Relaxed structures from a DFT study of Si substituting for Ni at the (111) twin boundary in MnP-type NiSi

They can include metastable forms and reference structures, such as a clean host or a free molecule. Learned potentials proposed many of the starting structures, and made any amorphous part.

A periodic cell (Ni119Si121), relaxed in r2SCAN with the first 42 atoms held:
240
Lattice="10.3848 6.2326 0 -7.9396 6.2326 0 0 0 25.4229" pbc="T T T"
Ni 0.103 1.314 0
Ni -0.793 5.013 0
Ni 5.316 5.013 0
Ni -1.729 7.547 0
Ni 4.38 7.547 0
Ni 3.484 11.246 0
Si -4.029 7.242 1.133
Si 2.079 7.241 1.133
Si 8.188 7.241 1.133
Ni 2.18 2.553 1.3
Si -0.035 3.245 1.3
Si -2.482 4.264 1.333
Si 3.626 4.264 1.333
Ni 0.349 8.785 1.3
Ni 6.457 8.785 1.3
Si -1.867 9.478 1.3
Si 4.241 9.478 1.3
Si 1.794 10.497 1.333
Ni -4.705 5.041 1.553
Ni 1.403 5.041 1.553
Ni 7.512 5.041 1.553
Si -6.441 6.582 1.653
Si -0.333 6.581 1.653
Si 5.776 6.581 1.653
Si -6.441 6.582 23.769
Si -0.333 6.581 23.769
Si 5.776 6.581 23.769
Ni -4.705 5.041 23.87
Ni 1.403 5.041 23.87
Ni 7.512 5.041 23.87
Ni 2.18 2.553 24.123
Si -0.035 3.245 24.123
Si -2.482 4.264 24.09
Si 3.626 4.264 24.09
Ni 0.349 8.785 24.123
Ni 6.457 8.785 24.123
Si -1.867 9.478 24.123
Si 4.241 9.478 24.123
Si 1.794 10.497 24.09
Si -4.029 7.242 24.29
Si 2.079 7.241 24.29
Si 8.188 7.241 24.29
Ni -2.551 6.248 2.481
Ni 3.561 6.25 2.48
Ni 9.67 6.248 2.476
Ni -1.689 2.521 2.751
Ni -3.525 8.76 2.756
Ni 2.589 8.759 2.755
Si 2.152 2.171 3.505
Si 0.319 8.404 3.495
Si 6.427 8.409 3.5
Ni 0.438 3.691 3.665
Ni -1.391 9.927 3.652
Ni 4.715 9.93 3.671
Si -4.277 5.481 3.81
Si 1.833 5.475 3.803
Si 7.943 5.476 3.802
Si -1.82 4.494 3.868
Si 4.298 4.502 3.882
Si 2.467 10.734 3.877
Ni -6.505 6.241 4.002
Ni -0.402 6.238 3.988
Ni 5.708 6.242 4.002
Si -0.291 1.529 4.239
Si -2.122 7.77 4.23
Si 3.991 7.772 4.243
Ni -4.369 7.476 4.997
Ni 1.742 7.481 4.972
Ni 7.84 7.47 4.979
Ni -3.527 3.74 5.24
Ni 2.59 3.736 5.236
Ni 0.757 9.972 5.222
Si 0.334 3.413 5.944
Si -1.512 9.684 5.928
Si 4.607 9.669 5.958
Ni -1.375 4.952 6.132
Ni 4.724 4.965 6.177
Ni 2.899 11.198 6.166
Si -6.084 6.72 6.32
Si 0.012 6.731 6.277
Si 6.119 6.737 6.315
Si -3.627 5.726 6.41
Si 2.477 5.735 6.375
Si 8.578 5.722 6.386
Ni -0.405 1.25 6.53
Ni -2.238 7.495 6.515
Ni 3.871 7.499 6.532
Si -2.128 2.758 6.73
Si 2.172 9.036 6.735
Si 3.992 2.797 6.758
Ni -0.084 8.753 7.407
Ni 1.742 2.478 7.462
Ni 6.007 8.727 7.478
Ni -5.345 4.98 7.729
Ni 0.75 4.971 7.677
Ni 6.849 4.984 7.716
Si -1.502 4.599 8.363
Si 4.592 4.708 8.465
Si 2.769 10.934 8.452
Ni 2.876 6.223 8.705
Ni 8.979 6.223 8.699
Si -1.867 8.136 8.704
Si 0.027 1.715 8.817
Ni -3.138 6.206 8.783
Si 0.69 7.026 8.751
Si 4.288 7.968 8.825
Si -5.442 6.967 8.907
Si 6.744 6.978 8.905
Ni -2.236 2.528 9.042
Ni 2.036 8.783 9.04
Ni 3.85 2.543 9.062
Si -3.943 4.056 9.232
Si 2.133 4.062 9.188
Si 0.321 10.296 9.199
Ni -0.134 3.691 9.943
Ni 5.964 3.746 9.982
Ni 4.158 9.938 9.953
Si -1.091 6.308 10.14
Ni -7.197 6.207 10.21
Ni 4.999 6.232 10.235
Si 2.763 5.887 11.05
Si 8.897 5.896 11.047
Ni 0.988 7.376 11.114
Si -3.362 5.871 11.171
Ni -5.066 7.418 11.175
Ni 7.155 7.43 11.155
Si 0.645 1.943 11.381
Si -1.79 2.991 11.435
Si 4.295 3 11.433
Ni -4.002 3.681 11.439
Ni 2.089 3.666 11.386
Si 4.928 8.206 11.391
Si 2.479 9.198 11.406
Ni 0.288 9.926 11.403
Si -1.224 8.313 11.478
Si 0.356 5.145 11.623
Si -5.776 5.205 11.599
Si 6.482 5.246 11.598
Ni -1.051 1.215 12.72
Ni 4.141 4.931 12.721
Ni 3.223 7.452 12.714
Ni 2.329 11.143 12.712
Ni -1.987 4.883 12.833
Ni -2.914 7.471 12.766
Si -5.773 5.227 13.861
Si 6.447 5.227 13.858
Si 0.309 5.259 13.872
Si 4.26 3.015 14.044
Ni -4.05 3.679 14.04
Ni 2.041 3.701 13.989
Si 2.453 9.217 14.021
Ni 0.234 9.91 14.009
Si 0.622 1.968 14.059
Si -1.831 2.95 14.052
Si -1.213 8.201 14.087
Si 4.902 8.197 14.058
Ni -5.102 7.435 14.275
Ni 1.015 7.433 14.301
Ni 7.123 7.414 14.293
Si -3.375 5.893 14.411
Si 2.744 5.891 14.365
Si 8.867 5.876 14.37
Ni -7.238 6.219 15.216
Ni -1.149 6.222 15.236
Ni 4.97 6.216 15.209
Ni -0.163 3.707 15.477
Ni 5.945 3.711 15.484
Ni 4.122 9.936 15.478
Si -3.99 4.05 16.241
Si 2.116 4.051 16.206
Si 0.288 10.285 16.218
Ni -2.279 2.528 16.406
Ni 3.832 2.537 16.404
Ni 2.004 8.769 16.396
Si -5.501 6.986 16.535
Si 0.602 6.991 16.544
Si 6.709 6.978 16.538
Si -0.028 1.736 16.609
Si -1.864 7.974 16.627
Si 4.249 7.965 16.612
Ni -3.273 6.222 16.743
Ni 2.831 6.221 16.711
Ni 8.946 6.219 16.719
Si -1.552 4.688 16.981
Si 4.553 4.699 16.974
Si 2.729 10.927 16.97
Ni -5.4 4.988 17.717
Ni 0.712 4.985 17.705
Ni 6.818 4.982 17.71
Ni 1.693 2.495 17.958
Ni -0.137 8.727 17.968
Ni 5.968 8.72 17.97
Si -2.155 2.797 18.687
Si 3.955 2.796 18.684
Si 2.125 9.031 18.679
Ni -0.448 1.268 18.891
Ni -2.278 7.499 18.902
Ni 3.829 7.498 18.893
Si -3.674 5.731 19.045
Si 2.437 5.73 19.028
Si 8.544 5.731 19.032
Si -6.131 6.739 19.116
Si -0.021 6.733 19.115
Si 6.086 6.73 19.117
Ni -1.415 4.968 19.26
Ni 4.691 4.966 19.258
Ni 2.861 11.203 19.255
Si 0.293 3.439 19.469
Si -1.54 9.671 19.477
Si 4.566 9.672 19.474
Ni -3.557 3.741 20.193
Ni 2.551 3.743 20.187
Ni 0.722 9.975 20.187
Ni -4.403 7.481 20.442
Ni 1.707 7.479 20.436
Ni 7.813 7.479 20.438
Si -0.314 1.536 21.177
Si -2.143 7.77 21.183
Si 3.964 7.768 21.179
Ni -6.531 6.245 21.425
Ni -0.421 6.244 21.425
Ni 5.686 6.242 21.426
Si -1.833 4.499 21.54
Si 4.275 4.497 21.538
Si 2.444 10.731 21.537
Si -4.299 5.482 21.621
Si 1.811 5.482 21.618
Si 7.92 5.482 21.618
Ni 0.417 3.697 21.755
Ni -1.412 9.93 21.76
Ni 4.693 9.929 21.758
Si 2.127 2.178 21.924
Si 0.299 8.41 21.923
Si 6.405 8.408 21.925
Ni -1.701 2.528 22.669
Ni -3.534 8.761 22.671
Ni 2.575 8.76 22.669
Ni -2.557 6.247 22.941
Ni 3.551 6.246 22.938
Ni 9.66 6.247 22.938

A periodic cell (Ni119Si121), relaxed in r2SCAN with the first 42 atoms held:
240
Lattice="10.3848 6.2326 0 -7.9396 6.2326 0 0 0 25.4229" pbc="T T T"
Ni 0.103 1.314 0
Ni -0.793 5.013 0
Ni 5.316 5.013 0
Ni -1.729 7.547 0
Ni 4.38 7.547 0
Ni 3.484 11.246 0
Si -4.029 7.242 1.133
Si 2.079 7.241 1.133
Si 8.188 7.241 1.133
Ni 2.18 2.553 1.3
Si -0.035 3.245 1.3
Si -2.482 4.264 1.333
Si 3.626 4.264 1.333
Ni 0.349 8.785 1.3
Ni 6.457 8.785 1.3
Si -1.867 9.478 1.3
Si 4.241 9.478 1.3
Si 1.794 10.497 1.333
Ni -4.705 5.041 1.553
Ni 1.403 5.041 1.553
Ni 7.512 5.041 1.553
Si -6.441 6.582 1.653
Si -0.333 6.581 1.653
Si 5.776 6.581 1.653
Si -6.441 6.582 23.769
Si -0.333 6.581 23.769
Si 5.776 6.581 23.769
Ni -4.705 5.041 23.87
Ni 1.403 5.041 23.87
Ni 7.512 5.041 23.87
Ni 2.18 2.553 24.123
Si -0.035 3.245 24.123
Si -2.482 4.264 24.09
Si 3.626 4.264 24.09
Ni 0.349 8.785 24.123
Ni 6.457 8.785 24.123
Si -1.867 9.478 24.123
Si 4.241 9.478 24.123
Si 1.794 10.497 24.09
Si -4.029 7.242 24.29
Si 2.079 7.241 24.29
Si 8.188 7.241 24.29
Ni -2.551 6.251 2.484
Ni 3.56 6.252 2.476
Ni 9.668 6.25 2.479
Ni -1.691 2.526 2.754
Ni -3.523 8.762 2.755
Ni 2.586 8.762 2.752
Si 2.145 2.177 3.499
Si 0.312 8.414 3.496
Si 6.426 8.416 3.504
Ni 0.435 3.699 3.663
Ni -1.397 9.936 3.664
Ni 4.712 9.934 3.667
Si -4.28 5.481 3.806
Si 1.829 5.486 3.798
Si 7.937 5.488 3.806
Si -1.82 4.499 3.874
Si 4.295 4.507 3.878
Si 2.46 10.735 3.88
Ni -6.512 6.244 4.001
Ni -0.404 6.245 3.99
Ni 5.706 6.248 3.999
Si -0.295 1.538 4.24
Si -2.122 7.776 4.242
Si 3.987 7.775 4.239
Ni -4.375 7.482 4.979
Ni 1.738 7.496 4.967
Ni 7.839 7.486 4.99
Ni -3.529 3.75 5.246
Ni 2.581 3.749 5.225
Ni 0.747 9.98 5.233
Si 0.328 3.44 5.946
Si -1.512 9.686 5.947
Si 4.593 9.679 5.95
Ni -1.373 4.973 6.139
Ni 4.722 4.98 6.165
Ni 2.883 11.207 6.169
Si -6.098 6.73 6.302
Si 6.114 6.746 6.311
Si 0.01 6.758 6.285
Si -3.638 5.742 6.398
Si 2.468 5.75 6.369
Si 8.569 5.735 6.392
Ni -0.425 1.275 6.532
Ni -2.251 7.511 6.528
Ni 3.861 7.512 6.53
Si 3.992 2.809 6.729
Si 2.152 9.039 6.74
Si -2.122 2.806 6.751
Ni 1.744 2.494 7.434
Ni -0.108 8.743 7.448
Ni 5.996 8.733 7.462
Ni -5.362 4.985 7.715
Ni 0.745 5.003 7.699
Ni 6.851 5 7.724
Si -1.566 4.775 8.38
Si 4.61 4.717 8.45
Si 2.759 10.933 8.457
Ni -3.253 6.249 8.739
Ni 2.865 6.24 8.7
Ni 8.959 6.229 8.724
Si 0.065 1.658 8.793
Si 0.64 7.014 8.847
Si -1.817 7.996 8.81
Si 4.285 7.984 8.819
Si -5.473 6.989 8.873
Si 6.745 7.014 8.896
Ni 3.882 2.53 9.013
Ni -2.192 2.585 9.037
Ni 2.037 8.784 9.026
Si 2.23 4.072 9.127
Si -3.955 4.057 9.214
Si 0.309 10.287 9.215
Si -0.168 3.68 10.042
Ni 5.964 3.717 9.964
Ni 4.152 9.948 9.959
Ni -7.203 6.204 10.216
Ni -1.078 6.236 10.176
Ni 4.998 6.231 10.22
Si 2.771 5.884 11.043
Si -3.289 5.875 11.085
Si 8.883 5.876 11.07
Ni -5.041 7.433 11.115
Ni 7.139 7.411 11.149
Ni 1.047 7.457 11.103
Ni 1.958 3.716 11.336
Si 4.273 3.015 11.411
Ni -4.031 3.694 11.42
Si -1.202 8.211 11.388
Si 4.916 8.208 11.382
Si 2.48 9.241 11.41
Ni 0.252 9.917 11.42
Si 0.733 1.82 11.563
Si -1.882 2.94 11.574
Si -5.742 5.242 11.594
Si 6.455 5.222 11.59
Si 0.347 5.386 11.672
Ni 4.144 4.918 12.719
Ni 3.217 7.448 12.706
Ni -2.9 7.46 12.718
Ni 2.32 11.146 12.74
Ni -1.054 1.178 12.772
Ni -1.961 4.909 12.815
Si -5.765 5.21 13.856
Si 0.33 5.195 13.906
Si 6.45 5.206 13.853
Si 4.285 2.987 14.021
Ni -4.038 3.668 14.024
Ni 2.065 3.668 13.993
Si 2.456 9.204 14.018
Ni 0.24 9.889 14.023
Si 0.626 1.943 14.126
Si -1.819 2.96 14.096
Si -1.214 8.186 14.057
Si 4.904 8.185 14.053
Ni -5.094 7.418 14.271
Ni 1.012 7.402 14.263
Ni 7.128 7.401 14.293
Si 8.857 5.848 14.405
Si -3.366 5.888 14.39
Si 2.757 5.874 14.366
Ni -7.233 6.185 15.234
Ni -1.142 6.205 15.227
Ni 4.978 6.201 15.209
Ni -0.147 3.682 15.512
Ni 5.951 3.691 15.478
Ni 4.123 9.92 15.476
Si -3.984 4.04 16.227
Si 2.135 4.04 16.212
Si 0.289 10.265 16.228
Ni -2.275 2.513 16.418
Ni 3.841 2.522 16.399
Ni 2.004 8.749 16.39
Si -5.49 6.972 16.532
Si 0.61 6.969 16.527
Si 6.715 6.962 16.538
Si -0.024 1.703 16.634
Si -1.854 7.956 16.616
Si 4.254 7.95 16.606
Ni -3.266 6.207 16.734
Ni 2.841 6.206 16.717
Ni 8.947 6.195 16.743
Si -1.55 4.68 16.989
Si 4.566 4.684 16.972
Si 2.732 10.9 16.978
Ni -5.394 4.974 17.711
Ni 0.72 4.97 17.707
Ni 6.823 4.969 17.716
Ni 1.7 2.481 17.962
Ni -0.132 8.708 17.966
Ni 5.972 8.71 17.963
Si -2.15 2.785 18.695
Si 3.961 2.786 18.681
Si 2.127 9.015 18.679
Ni -0.443 1.251 18.904
Ni -2.273 7.488 18.896
Ni 3.836 7.488 18.892
Si -3.669 5.721 19.039
Si 2.443 5.722 19.031
Si 8.546 5.718 19.046
Si -6.125 6.723 19.115
Si -0.015 6.718 19.113
Si 6.091 6.722 19.119
Ni -1.41 4.957 19.265
Ni 4.698 4.956 19.258
Ni 2.866 11.188 19.258
Si 0.298 3.427 19.473
Si -1.534 9.658 19.475
Si 4.573 9.66 19.471
Ni -3.554 3.733 20.194
Ni 2.556 3.734 20.185
Ni 0.727 9.962 20.191
Ni -4.4 7.472 20.438
Ni 1.709 7.47 20.436
Ni 7.816 7.47 20.444
Si -0.31 1.532 21.185
Si -2.142 7.763 21.18
Si 3.966 7.763 21.178
Ni -6.528 6.239 21.426
Ni -0.419 6.237 21.425
Ni 5.689 6.237 21.427
Si -1.832 4.494 21.542
Si 4.277 4.493 21.538
Si 2.446 10.727 21.539
Si -4.296 5.477 21.62
Si 1.814 5.476 21.617
Si 7.922 5.473 21.621
Ni 0.421 3.692 21.758
Ni -1.411 9.922 21.759
Ni 4.696 9.924 21.756
Si 2.132 2.173 21.924
Si 0.3 8.401 21.925
Si 6.406 8.403 21.926
Ni -1.701 2.525 22.671
Ni -3.532 8.757 22.669
Ni 2.577 8.757 22.669
Ni -2.557 6.245 22.939
Ni 3.551 6.244 22.938
Ni 9.661 6.244 22.941

A periodic cell (Ni119Si121), relaxed in r2SCAN with the first 42 atoms held:
240
Lattice="10.3848 6.2326 0 -7.9396 6.2326 0 0 0 25.4229" pbc="T T T"
Ni 0.103 1.314 0
Ni -0.793 5.013 0
Ni 5.316 5.013 0
Ni -1.729 7.547 0
Ni 4.38 7.547 0
Ni 3.484 11.246 0
Si -4.029 7.242 1.133
Si 2.079 7.241 1.133
Si 8.188 7.241 1.133
Ni 2.18 2.553 1.3
Si -0.035 3.245 1.3
Si -2.482 4.264 1.333
Si 3.626 4.264 1.333
Ni 0.349 8.785 1.3
Ni 6.457 8.785 1.3
Si -1.867 9.478 1.3
Si 4.241 9.478 1.3
Si 1.794 10.497 1.333
Ni -4.705 5.041 1.553
Ni 1.403 5.041 1.553
Ni 7.512 5.041 1.553
Si -6.441 6.582 1.653
Si -0.333 6.581 1.653
Si 5.776 6.581 1.653
Si -6.441 6.582 23.769
Si -0.333 6.581 23.769
Si 5.776 6.581 23.769
Ni -4.705 5.041 23.87
Ni 1.403 5.041 23.87
Ni 7.512 5.041 23.87
Ni 2.18 2.553 24.123
Si -0.035 3.245 24.123
Si -2.482 4.264 24.09
Si 3.626 4.264 24.09
Ni 0.349 8.785 24.123
Ni 6.457 8.785 24.123
Si -1.867 9.478 24.123
Si 4.241 9.478 24.123
Si 1.794 10.497 24.09
Si -4.029 7.242 24.29
Si 2.079 7.241 24.29
Si 8.188 7.241 24.29
Ni -2.555 6.245 2.486
Ni 3.554 6.246 2.481
Ni 9.663 6.247 2.483
Ni -1.697 2.525 2.754
Ni -3.525 8.757 2.757
Ni 2.58 8.755 2.755
Si 2.141 2.17 3.499
Si 0.306 8.399 3.498
Si 6.417 8.405 3.501
Ni 0.43 3.692 3.662
Ni -1.402 9.923 3.667
Ni 4.705 9.922 3.665
Si -4.288 5.473 3.806
Si 1.821 5.477 3.805
Si 7.927 5.478 3.806
Si -1.825 4.493 3.887
Si 4.286 4.497 3.879
Si 2.452 10.728 3.873
Ni -6.52 6.238 3.997
Ni -0.412 6.236 4
Ni 5.696 6.239 3.993
Si -0.302 1.534 4.241
Si 3.972 7.759 4.244
Si -2.132 7.764 4.25
Ni -4.384 7.472 4.98
Ni 1.716 7.47 4.989
Ni 7.827 7.476 4.985
Ni -3.544 3.736 5.244
Ni 2.57 3.736 5.227
Ni 0.735 9.962 5.224
Si 0.31 3.432 5.943
Si 4.581 9.648 5.944
Si -1.516 9.668 5.954
Ni 2.875 11.184 6.146
Ni -1.399 4.956 6.171
Ni 4.713 4.967 6.156
Si -6.107 6.716 6.302
Si -0.009 6.721 6.314
Si 6.105 6.726 6.306
Si -3.647 5.727 6.398
Si 2.452 5.718 6.394
Si 8.563 5.722 6.378
Ni -0.424 1.258 6.525
Ni -2.266 7.493 6.543
Ni 3.844 7.485 6.535
Si -2.134 2.789 6.745
Si 3.978 2.801 6.729
Si 2.136 9.015 6.738
Ni 1.718 2.486 7.443
Ni -0.118 8.71 7.462
Ni 5.987 8.711 7.46
Ni -5.371 4.952 7.688
Ni 0.728 4.971 7.719
Ni 6.848 4.979 7.718
Si 4.592 4.692 8.441
Si 2.732 10.892 8.412
Si -1.541 4.697 8.461
Ni 2.861 6.198 8.72
Ni 8.948 6.199 8.682
Si 0.004 1.716 8.797
Ni -3.278 6.228 8.757
Si -5.491 6.96 8.838
Si -1.831 7.946 8.823
Si 4.274 7.948 8.818
Si 0.629 6.967 8.894
Si 6.734 6.978 8.899
Ni -2.249 2.524 9.024
Ni 3.863 2.525 9
Ni 2.028 8.746 9.033
Si -3.97 4.035 9.2
Si 2.151 4.028 9.188
Si 0.322 10.273 9.206
Ni -0.132 3.69 9.946
Ni 6.008 3.699 9.921
Ni 4.138 9.935 9.928
Ni -7.258 6.178 10.113
Ni -1.094 6.2 10.23
Ni 5.003 6.209 10.224
Si 8.885 5.887 11.05
Si 2.792 5.832 11.07
Si -3.344 5.903 11.055
Ni 1.061 7.386 11.153
Ni 7.143 7.429 11.161
Si 0.526 1.919 11.289
Si -1.842 3.016 11.409
Si 4.414 3.152 11.404
Ni 2.132 3.54 11.383
Ni -4.062 3.733 11.423
Si -1.151 8.182 11.38
Si 4.923 8.205 11.372
Si 2.481 9.201 11.409
Ni 0.273 9.91 11.421
Si -5.856 5.223 11.561
Si 0.39 5.179 11.579
Si 6.474 5.218 11.586
Si -5.089 7.556 12.063
Ni -1.056 1.237 12.722
Ni -1.959 4.949 12.704
Ni 3.243 7.441 12.714
Ni -2.86 7.487 12.72
Ni 2.335 11.144 12.715
Ni 4.192 4.954 12.774
Si -5.767 5.248 13.842
Si 0.365 5.239 13.839
Si 6.494 5.245 13.855
Si -1.812 3.016 14.018
Ni -4.033 3.706 14.011
Ni 2.088 3.688 14.008
Si 4.931 8.207 14.047
Si 2.487 9.214 14.015
Ni 0.281 9.932 14.022
Si 0.635 1.958 14.079
Si 4.331 3.044 14.075
Si -1.157 8.223 14.062
Ni -5.023 7.446 14.324
Ni 1.05 7.429 14.281
Ni 7.156 7.442 14.273
Si -3.31 5.872 14.391
Si 2.776 5.892 14.393
Si 8.901 5.903 14.381
Ni -7.208 6.219 15.249
Ni -1.099 6.231 15.203
Ni 5.009 6.227 15.207
Ni -0.129 3.716 15.467
Ni 6.002 3.723 15.494
Ni 4.144 9.945 15.473
Si -3.965 4.054 16.222
Si 2.151 4.051 16.22
Si 0.328 10.298 16.229
Ni -2.244 2.542 16.396
Ni 3.871 2.529 16.414
Ni 2.034 8.773 16.394
Si 0.639 6.987 16.535
Si 6.744 6.992 16.529
Si 0 1.748 16.618
Si -5.489 6.993 16.589
Si -1.818 7.974 16.612
Si 4.28 7.973 16.606
Ni -3.244 6.23 16.716
Ni 2.869 6.223 16.726
Ni 8.973 6.229 16.731
Si -1.52 4.702 16.965
Si 4.59 4.698 16.975
Si 2.756 10.928 16.983
Ni -5.369 4.986 17.717
Ni 0.738 4.986 17.709
Ni 6.849 4.993 17.711
Ni 1.718 2.503 17.977
Ni -0.109 8.729 17.966
Ni 5.994 8.729 17.963
Si -2.132 2.801 18.679
Si 3.979 2.805 18.692
Si 2.147 9.034 18.681
Ni -0.426 1.272 18.899
Ni -2.259 7.503 18.89
Ni 3.851 7.501 18.892
Si -3.65 5.736 19.038
Si 2.457 5.735 19.035
Si 8.569 5.736 19.04
Si -6.111 6.738 19.126
Si -0.002 6.735 19.11
Si 6.108 6.739 19.112
Ni -1.399 4.973 19.251
Ni 4.714 4.974 19.259
Ni 2.883 11.202 19.266
Si 0.307 3.445 19.477
Si -1.518 9.675 19.47
Si 4.587 9.669 19.473
Ni -3.539 3.743 20.187
Ni 2.568 3.747 20.191
Ni 0.738 9.977 20.189
Ni -4.384 7.482 20.444
Ni 1.719 7.483 20.437
Ni 7.829 7.484 20.44
Si -0.3 1.541 21.182
Si -2.131 7.773 21.178
Si 3.974 7.77 21.179
Ni -6.519 6.244 21.429
Ni -0.411 6.246 21.422
Ni 5.697 6.246 21.423
Si -1.821 4.501 21.537
Si 4.286 4.502 21.542
Si 2.454 10.733 21.543
Si -4.287 5.481 21.62
Si 1.821 5.486 21.619
Si 7.928 5.484 21.618
Ni 0.429 3.699 21.76
Ni -1.403 9.931 21.756
Ni 4.704 9.93 21.756
Si 2.14 2.179 21.924
Si 0.307 8.411 21.923
Si 6.415 8.411 21.923
Ni -1.697 2.529 22.668
Ni -3.526 8.761 22.668
Ni 2.581 8.76 22.669
Ni -2.552 6.249 22.94
Ni 3.557 6.249 22.942
Ni 9.663 6.249 22.94
